Relaxed structures from a DFT study of Ge on Mo's site at the 1/2⟨111⟩ 71° mixed dislocation in Mo (Im-3m)

They can include metastable forms and reference structures, such as a clean host or a free molecule. Learned potentials proposed many of the starting structures, and made any amorphous part.

The defect in the dipole's cell (GeMo608), relaxed in PBEsol with the first 411 atoms held:
609
Lattice="37.2058 0 -0.4518 1.2365 31.0146 0.4354 0 0 8.1315" pbc="T T T"
Mo 25.064 1.937 -0.149
Mo 32.927 1.933 -0.083
Mo 28.993 4.07 -0.117
Mo 36.82 4.25 -0.085
Mo 21.181 4.267 -0.144
Mo 25.13 6.333 -0.12
Mo 32.86 6.316 -0.112
Mo 17.371 6.608 -0.111
Mo 28.992 8.49 -0.117
Mo 36.648 8.634 -0.127
Mo 21.357 8.67 -0.1
Mo 13.905 9.036 0.001
Mo 17.725 11.089 -0.047
Mo 14.124 13.567 0.037
Mo 17.855 15.637 0.018
Mo 10.41 11.468 0.111
Mo 10.399 15.875 0.106
Mo 6.924 9.01 0.228
Mo 6.688 13.537 0.182
Mo 22.271 30.952 0.219
Mo 3.434 6.584 0.337
Mo 3.089 11.046 0.273
Mo 30.23 30.675 0.32
Mo 3.693 2.279 0.429
Mo 7.634 4.643 0.438
Mo 38.205 30.953 0.424
Mo 7.77 0.3 0.521
Mo 15.705 0.194 0.643
Mo 11.747 2.535 0.604
Mo 19.779 2.158 0.719
Mo 15.888 4.507 0.737
Mo 11.963 6.821 0.708
Mo 27.685 1.873 0.775
Mo 35.569 2.031 0.842
Mo 31.592 4.093 0.797
Mo 23.794 4.17 0.767
Mo 27.705 6.286 0.785
Mo 35.445 6.386 0.794
Mo 19.969 6.503 0.786
Mo 31.546 8.502 0.784
Mo 23.896 8.584 0.795
Mo 16.336 8.886 0.841
Mo 20.198 10.967 0.831
Mo 16.582 13.432 0.902
Mo 5.072 28.987 0.946
Mo 9.275 9.206 1.041
Mo 12.848 11.391 0.952
Mo 9.16 13.642 1.036
Mo 12.898 15.846 0.98
Mo 16.654 17.957 0.961
Mo 9.136 18.08 1.014
Mo 5.331 20.204 1.024
Mo 12.914 20.298 0.997
Mo 16.745 22.435 0.993
Mo 9.094 22.517 1.004
Mo 5.196 24.632 0.994
Mo 12.935 24.733 1.003
Mo 16.847 26.849 1.021
Mo 9.049 26.926 0.991
Mo 12.955 29.146 1.013
Mo 5.542 11.198 1.137
Mo 5.418 15.718 1.07
Mo 20.862 28.861 1.069
Mo 24.936 30.825 1.146
Mo 6.079 6.699 1.244
Mo 1.978 8.735 1.219
Mo 2.253 4.361 1.279
Mo 32.871 30.719 1.268
Mo 2.436 0.066 1.365
Mo 6.379 2.417 1.367
Mo 36.948 28.74 1.36
Mo 10.411 0.344 1.469
Mo 10.405 4.759 1.465
Mo 18.37 0.067 1.57
Mo 22.428 2.039 1.639
Mo 14.434 2.425 1.569
Mo 30.302 1.872 1.702
Mo 26.396 4.1 1.68
Mo 34.199 4.157 1.712
Mo 18.549 4.379 1.656
Mo 30.28 6.28 1.691
Mo 22.553 6.41 1.687
Mo 14.726 6.717 1.691
Mo 26.442 8.519 1.693
Mo 34.1 8.553 1.686
Mo 18.83 8.77 1.719
Mo 22.694 10.862 1.719
Mo 15.277 11.234 1.798
Mo 19.039 13.299 1.776
Mo 19.135 17.845 1.843
Mo 11.562 9.219 1.891
Mo 11.65 13.653 1.893
Mo 7.902 15.827 1.942
Mo 15.384 15.757 1.855
Mo 11.649 18.09 1.903
Mo 15.437 20.244 1.889
Mo 7.852 20.278 1.916
Mo 19.283 22.349 1.888
Mo 3.993 22.384 1.915
Mo 11.648 22.529 1.905
Mo 7.78 24.703 1.9
Mo 15.511 24.686 1.909
Mo 3.821 26.769 1.873
Mo 19.46 26.752 1.932
Mo 11.648 26.949 1.905
Mo 7.714 29.086 1.871
Mo 15.577 29.082 1.937
Mo 7.973 11.368 1.982
Mo 4.231 13.387 2.03
Mo 4.138 17.908 1.959
Mo 23.527 28.731 1.992
Mo 0.83 6.478 2.149
Mo 4.482 8.855 2.097
Mo 0.609 10.919 2.105
Mo 27.591 30.718 2.084
Mo 1.02 2.149 2.216
Mo 4.919 4.491 2.198
Mo 8.834 6.815 2.218
Mo 35.532 30.827 2.206
Mo 5.109 0.192 2.293
Mo 9.07 2.532 2.331
Mo 13.05 0.301 2.416
Mo 17.114 2.289 2.507
Mo 13.177 4.653 2.495
Mo 25.064 1.937 2.562
Mo 32.927 1.933 2.628
Mo 28.993 4.07 2.593
Mo 36.82 4.25 2.625
Mo 21.181 4.267 2.567
Mo 25.13 6.333 2.59
Mo 32.86 6.316 2.599
Mo 17.371 6.608 2.6
Mo 28.992 8.49 2.594
Mo 36.648 8.634 2.584
Mo 21.357 8.67 2.61
Mo 13.905 9.036 2.712
Mo 17.725 11.089 2.663
Mo 14.124 13.567 2.748
Mo 17.855 15.637 2.729
Mo 2.414 28.87 2.735
Mo 10.41 11.467 2.822
Mo 10.399 15.875 2.816
Mo 6.629 18.014 2.839
Mo 14.158 18.044 2.789
Mo 17.947 20.157 2.78
Mo 10.383 20.311 2.812
Mo 6.541 22.465 2.813
Mo 14.199 22.5 2.805
Mo 18.088 24.609 2.811
Mo 10.36 24.739 2.807
Mo 6.441 26.862 2.786
Mo 14.244 26.919 2.819
Mo 10.339 29.147 2.796
Mo 6.924 9.01 2.939
Mo 6.688 13.537 2.893
Mo 18.212 28.98 2.86
Mo 22.271 30.952 2.93
Mo 3.434 6.584 3.047
Mo 3.089 11.046 2.983
Mo 30.23 30.675 3.031
Mo 3.693 2.279 3.139
Mo 7.634 4.643 3.148
Mo 38.205 30.953 3.135
Mo 7.77 0.3 3.232
Mo 11.747 2.535 3.315
Mo 15.705 0.194 3.353
Mo 19.779 2.158 3.43
Mo 15.888 4.507 3.448
Mo 11.963 6.821 3.419
Mo 27.685 1.873 3.485
Mo 31.592 4.093 3.508
Mo 23.794 4.17 3.477
Mo 27.705 6.286 3.495
Mo 35.445 6.386 3.505
Mo 19.969 6.503 3.497
Mo 31.546 8.502 3.495
Mo 23.896 8.584 3.505
Mo 20.198 10.967 3.542
Mo 35.569 2.031 3.553
Mo 16.336 8.886 3.552
Mo 16.582 13.432 3.612
Mo 12.848 11.391 3.662
Mo 9.16 13.642 3.746
Mo 12.898 15.846 3.691
Mo 16.654 17.957 3.672
Mo 9.136 18.08 3.725
Mo 5.331 20.204 3.735
Mo 12.914 20.298 3.707
Mo 16.745 22.435 3.704
Mo 9.094 22.517 3.714
Mo 5.196 24.632 3.704
Mo 12.935 24.733 3.714
Mo 16.847 26.849 3.732
Mo 9.049 26.926 3.701
Mo 5.072 28.987 3.657
Mo 12.955 29.146 3.724
Mo 9.274 9.205 3.752
Mo 5.542 11.198 3.848
Mo 5.418 15.718 3.78
Mo 20.862 28.861 3.78
Mo 1.978 8.735 3.929
Mo 24.936 30.825 3.857
Mo 2.253 4.361 3.99
Mo 6.079 6.699 3.954
Mo 32.871 30.719 3.978
Mo 2.436 0.066 4.075
Mo 6.379 2.417 4.078
Mo 36.948 28.74 4.071
Mo 10.411 0.344 4.179
Mo 10.405 4.759 4.176
Mo 18.37 0.067 4.28
Mo 22.428 2.039 4.349
Mo 14.434 2.425 4.279
Mo 30.302 1.872 4.413
Mo 26.396 4.1 4.39
Mo 34.199 4.157 4.423
Mo 18.549 4.379 4.367
Mo 30.28 6.28 4.402
Mo 22.553 6.41 4.398
Mo 14.726 6.717 4.402
Mo 26.442 8.519 4.404
Mo 34.1 8.553 4.396
Mo 18.83 8.77 4.429
Mo 22.694 10.862 4.429
Mo 15.277 11.234 4.509
Mo 19.039 13.299 4.487
Mo 11.562 9.219 4.602
Mo 11.65 13.653 4.603
Mo 15.384 15.757 4.565
Mo 19.135 17.845 4.553
Mo 11.649 18.09 4.613
Mo 15.437 20.244 4.6
Mo 7.852 20.278 4.627
Mo 19.283 22.349 4.599
Mo 3.993 22.384 4.626
Mo 11.648 22.529 4.616
Mo 7.78 24.703 4.61
Mo 15.511 24.686 4.619
Mo 3.821 26.769 4.584
Mo 19.46 26.752 4.642
Mo 11.648 26.949 4.616
Mo 7.714 29.086 4.581
Mo 15.577 29.082 4.647
Mo 7.973 11.368 4.693
Mo 4.231 13.387 4.741
Mo 7.902 15.827 4.653
Mo 4.138 17.908 4.669
Mo 23.527 28.731 4.703
Mo 4.482 8.855 4.808
Mo 0.609 10.919 4.816
Mo 27.591 30.718 4.794
Mo 1.02 2.149 4.926
Mo 4.919 4.491 4.909
Mo 0.83 6.478 4.86
Mo 8.834 6.815 4.928
Mo 35.532 30.827 4.917
Mo 5.109 0.192 5.004
Mo 9.07 2.532 5.041
Mo 13.05 0.301 5.126
Mo 17.114 2.289 5.218
Mo 13.177 4.653 5.205
Mo 25.064 1.937 5.272
Mo 32.927 1.933 5.338
Mo 28.993 4.07 5.304
Mo 36.82 4.25 5.336
Mo 21.181 4.267 5.277
Mo 25.13 6.333 5.301
Mo 32.86 6.316 5.309
Mo 17.371 6.608 5.31
Mo 28.992 8.49 5.304
Mo 36.648 8.634 5.294
Mo 21.357 8.67 5.321
Mo 13.905 9.036 5.422
Mo 17.725 11.089 5.374
Mo 17.855 15.637 5.439
Mo 2.414 28.87 5.445
Mo 10.41 11.467 5.532
Mo 14.124 13.567 5.459
Mo 10.399 15.875 5.527
Mo 14.158 18.044 5.5
Mo 17.947 20.157 5.49
Mo 10.383 20.311 5.522
Mo 6.541 22.465 5.524
Mo 14.199 22.5 5.516
Mo 18.088 24.609 5.522
Mo 10.36 24.739 5.518
Mo 6.441 26.862 5.497
Mo 14.244 26.919 5.529
Mo 10.339 29.147 5.507
Mo 6.924 9.01 5.649
Mo 6.688 13.537 5.603
Mo 6.629 18.014 5.55
Mo 18.212 28.98 5.57
Mo 22.271 30.952 5.64
Mo 3.089 11.046 5.694
Mo 30.23 30.675 5.741
Mo 3.693 2.279 5.85
Mo 3.434 6.584 5.758
Mo 38.205 30.953 5.845
Mo 7.77 0.3 5.942
Mo 7.634 4.642 5.859
Mo 11.747 2.535 6.025
Mo 15.705 0.194 6.064
Mo 19.779 2.158 6.14
Mo 11.963 6.821 6.129
Mo 27.685 1.873 6.196
Mo 31.592 4.093 6.218
Mo 23.794 4.17 6.188
Mo 15.888 4.507 6.158
Mo 27.705 6.286 6.206
Mo 35.445 6.386 6.215
Mo 19.969 6.503 6.207
Mo 31.546 8.502 6.205
Mo 23.896 8.584 6.216
Mo 35.569 2.031 6.263
Mo 16.336 8.886 6.262
Mo 20.198 10.967 6.252
Mo 16.582 13.432 6.323
Mo 12.848 11.39 6.373
Mo 12.898 15.846 6.401
Mo 16.654 17.957 6.382
Mo 9.136 18.08 6.435
Mo 5.331 20.204 6.445
Mo 12.914 20.298 6.418
Mo 16.745 22.435 6.415
Mo 9.094 22.517 6.425
Mo 5.196 24.632 6.415
Mo 12.935 24.733 6.424
Mo 16.847 26.849 6.442
Mo 9.049 26.926 6.412
Mo 5.072 28.987 6.367
Mo 12.955 29.146 6.434
Mo 9.274 9.206 6.463
Mo 9.16 13.642 6.457
Mo 5.418 15.718 6.491
Mo 20.862 28.861 6.49
Mo 1.978 8.735 6.64
Mo 5.542 11.198 6.558
Mo 24.936 30.826 6.567
Mo 2.253 4.361 6.7
Mo 6.079 6.699 6.665
Mo 32.871 30.719 6.689
Mo 2.436 0.066 6.786
Mo 6.379 2.417 6.789
Mo 36.948 28.74 6.781
Mo 10.411 0.344 6.89
Mo 10.405 4.758 6.887
Mo 18.37 0.067 6.991
Mo 14.434 2.425 6.99
Mo 30.302 1.872 7.124
Mo 22.428 2.039 7.06
Mo 26.396 4.1 7.101
Mo 34.199 4.157 7.134
Mo 18.549 4.379 7.078
Mo 30.28 6.28 7.113
Mo 22.553 6.41 7.109
Mo 14.726 6.717 7.113
Mo 26.442 8.519 7.115
Mo 34.1 8.553 7.107
Mo 18.83 8.77 7.14
Mo 22.694 10.862 7.14
Mo 15.277 11.234 7.22
Mo 19.039 13.299 7.198
Mo 11.562 9.219 7.313
Mo 11.65 13.653 7.314
Mo 15.384 15.757 7.276
Mo 19.135 17.845 7.264
Mo 11.649 18.09 7.324
Mo 15.437 20.244 7.311
Mo 7.852 20.278 7.338
Mo 19.283 22.349 7.31
Mo 3.993 22.384 7.337
Mo 11.648 22.529 7.327
Mo 7.78 24.703 7.321
Mo 15.511 24.686 7.33
Mo 3.821 26.769 7.295
Mo 11.648 26.949 7.327
Mo 7.714 29.086 7.292
Mo 7.973 11.368 7.404
Mo 7.902 15.827 7.364
Mo 4.138 17.908 7.38
Mo 19.46 26.752 7.353
Mo 23.527 28.731 7.413
Mo 15.577 29.082 7.358
Mo 4.482 8.855 7.519
Mo 0.609 10.919 7.527
Mo 4.231 13.387 7.452
Mo 27.591 30.718 7.504
Mo 1.02 2.149 7.637
Mo 4.919 4.491 7.62
Mo 0.83 6.478 7.571
Mo 8.834 6.815 7.639
Mo 35.532 30.827 7.627
Mo 5.109 0.192 7.715
Mo 13.05 0.301 7.837
Mo 9.07 2.532 7.752
Mo 17.114 2.289 7.929
Mo 13.177 4.653 7.916
Mo 14.158 18.044 8.211
Mo 17.947 20.157 8.201
Mo 10.383 20.311 8.233
Mo 6.541 22.465 8.235
Mo 14.199 22.5 8.227
Mo 18.088 24.609 8.233
Mo 10.36 24.739 8.229
Mo 6.441 26.862 8.208
Mo 14.244 26.919 8.24
Mo 2.414 28.87 8.156
Mo 10.339 29.147 8.218
Mo 6.629 18.014 8.261
Mo 18.212 28.98 8.281
Mo 36.502 13.111 -0.171
Mo 32.737 15.193 -0.153
Mo 32.789 10.741 -0.128
Mo 25.203 10.774 -0.101
Mo 28.991 12.931 -0.114
Mo 21.507 13.175 -0.054
Mo 25.26 15.264 -0.066
Mo 28.986 17.343 -0.095
Mo 21.604 17.721 0.011
Mo 25.371 19.787 -0.009
Mo 21.813 22.248 0.07
Mo 25.913 24.302 0.094
Mo 22.092 26.639 0.132
Mo 2.949 15.581 0.201
Mo 26.207 28.594 0.218
Mo 30.236 26.252 0.323
Mo 34.26 28.601 0.422
Mo 34.562 24.319 0.547
Mo 35.22 15.303 0.719
Mo 31.473 17.397 0.742
Mo 35.102 19.821 0.658
Mo 31.353 21.787 0.734
Mo 27.727 10.721 0.792
Mo 35.309 10.816 0.764
Mo 31.504 12.94 0.774
Mo 23.988 13.063 0.828
Mo 27.743 15.173 0.809
Mo 27.822 19.628 0.817
Mo 20.321 15.51 0.894
Mo 24.063 17.588 0.887
Mo 24.308 22.133 0.948
Mo 20.445 20.052 0.957
Mo 1.457 22.283 1.023
Mo 20.672 24.515 1.002
Mo 24.753 26.513 1.05
Mo 1.183 26.657 0.961
Mo 1.665 17.776 1.083
Mo 28.657 24.194 1.073
Mo 1.771 13.243 1.158
Mo 28.895 28.481 1.184
Mo 33.006 26.374 1.353
Mo 37.553 19.973 1.521
Mo 37.206 24.434 1.454
Mo 37.689 15.439 1.59
Mo 33.951 17.482 1.611
Mo 33.707 22.013 1.561
Mo 30.257 10.709 1.688
Mo 26.481 12.972 1.714
Mo 34.01 13.007 1.659
Mo 30.241 15.143 1.685
Mo 30.233 19.546 1.697
Mo 22.787 15.383 1.771
Mo 26.52 17.453 1.752
Mo 22.92 19.931 1.834
Mo 26.739 21.989 1.79
Mo 23.27 24.411 1.899
Mo 27.463 26.369 2.004
Mo 31.569 28.485 2.168
Mo 31.82 24.187 2.279
Mo 35.724 26.529 2.301
Mo 36.154 22.162 2.402
Mo 36.504 13.11 2.538
Mo 36.406 17.635 2.469
Mo 32.671 19.655 2.52
Mo 32.788 10.739 2.581
Mo 25.205 10.777 2.609
Mo 28.99 12.933 2.594
Mo 32.732 15.204 2.55
Mo 25.262 15.264 2.642
Mo 28.991 17.362 2.608
Mo 29.085 21.805 2.608
Mo 21.507 13.175 2.656
Mo 21.602 17.72 2.72
Mo 25.381 19.787 2.693
Mo 2.822 20.099 2.846
Mo 21.81 22.25 2.779
Mo 25.916 24.303 2.804
Mo 2.604 24.54 2.802
Mo 22.092 26.64 2.842
Mo 2.949 15.581 2.911
Mo 26.208 28.592 2.929
Mo 30.235 26.247 3.033
Mo 34.261 28.6 3.133
Mo 34.56 24.321 3.26
Mo 35.217 15.303 3.431
Mo 35.082 19.821 3.371
Mo 27.727 10.718 3.504
Mo 35.309 10.816 3.475
Mo 31.506 12.943 3.487
Mo 23.985 13.062 3.54
Mo 27.749 15.184 3.525
Mo 31.482 17.372 3.462
Mo 27.791 19.633 3.545
Mo 31.363 21.817 3.459
Mo 20.322 15.51 3.605
Mo 24.064 17.591 3.598
Mo 20.447 20.051 3.668
Mo 24.311 22.131 3.659
Mo 1.458 22.284 3.735
Mo 20.672 24.514 3.713
Mo 1.182 26.657 3.672
Mo 1.665 17.775 3.796
Mo 28.661 24.18 3.793
Mo 24.751 26.513 3.761
Mo 1.77 13.243 3.869
Mo 28.896 28.481 3.895
Mo 33.009 26.379 4.061
Mo 37.548 19.973 4.229
Mo 37.207 24.434 4.163
Mo 37.689 15.438 4.299
Mo 33.95 17.483 4.317
Mo 33.716 22.014 4.27
Mo 30.258 10.709 4.397
Mo 26.484 12.978 4.421
Mo 34.013 13.001 4.366
Mo 30.241 15.143 4.391
Mo 30.23 19.545 4.369
Mo 22.788 15.384 4.48
Mo 26.519 17.452 4.458
Mo 22.915 19.931 4.542
Mo 26.749 21.989 4.5
Mo 23.27 24.41 4.609
Mo 27.465 26.363 4.712
Mo 31.57 28.484 4.879
Mo 31.824 24.202 4.996
Mo 35.723 26.528 5.013
Mo 36.157 22.164 5.113
Mo 36.407 17.632 5.18
Mo 32.64 19.649 5.248
Mo 32.788 10.741 5.293
Mo 25.204 10.777 5.321
Mo 28.992 12.93 5.307
Mo 36.502 13.111 5.251
Mo 32.738 15.193 5.266
Mo 28.999 17.387 5.328
Mo 29.095 21.772 5.333
Mo 21.506 13.175 5.367
Mo 25.259 15.265 5.355
Mo 21.602 17.72 5.433
Mo 25.362 19.787 5.406
Mo 21.811 22.248 5.491
Mo 25.914 24.302 5.517
Mo 2.605 24.541 5.513
Mo 2.95 15.581 5.622
Mo 2.824 20.1 5.557
Mo 22.091 26.64 5.553
Mo 26.209 28.593 5.64
Mo 30.235 26.252 5.743
Mo 34.262 28.602 5.844
Mo 34.563 24.32 5.969
Mo 35.219 15.303 6.139
Mo 35.092 19.821 6.073
Mo 27.726 10.721 6.213
Mo 35.31 10.813 6.186
Mo 31.505 12.941 6.195
Mo 23.987 13.063 6.248
Mo 27.743 15.173 6.228
Mo 31.486 17.355 6.166
Mo 27.775 19.62 6.247
Mo 31.376 21.819 6.164
Mo 20.322 15.51 6.315
Mo 24.063 17.59 6.306
Mo 20.441 20.052 6.378
Mo 24.309 22.13 6.366
Mo 1.455 22.282 6.444
Mo 20.672 24.514 6.423
Mo 1.182 26.656 6.382
Mo 1.663 17.777 6.504
Mo 28.677 24.188 6.49
Mo 24.752 26.513 6.471
Mo 1.77 13.243 6.579
Mo 28.895 28.481 6.605
Mo 33.005 26.373 6.775
Mo 37.547 19.972 6.94
Mo 37.208 24.434 6.875
Mo 37.689 15.438 7.009
Mo 33.955 17.481 7.029
Mo 33.718 22.009 6.982
Mo 30.257 10.708 7.108
Mo 26.484 12.979 7.132
Mo 34.01 13.008 7.079
Mo 30.241 15.14 7.104
Ge 30.231 19.543 7.099
Mo 22.787 15.383 7.191
Mo 26.516 17.451 7.172
Mo 26.738 21.984 7.209
Mo 22.921 19.93 7.255
Mo 23.269 24.41 7.319
Mo 27.467 26.363 7.421
Mo 31.57 28.484 7.59
Mo 31.807 24.196 7.712
Mo 35.722 26.528 7.724
Mo 36.155 22.16 7.826
Mo 36.407 17.634 7.892
Mo 32.687 19.643 7.95
Mo 29.073 21.804 8.033
Mo 2.605 24.54 8.224
Mo 2.828 20.1 8.267
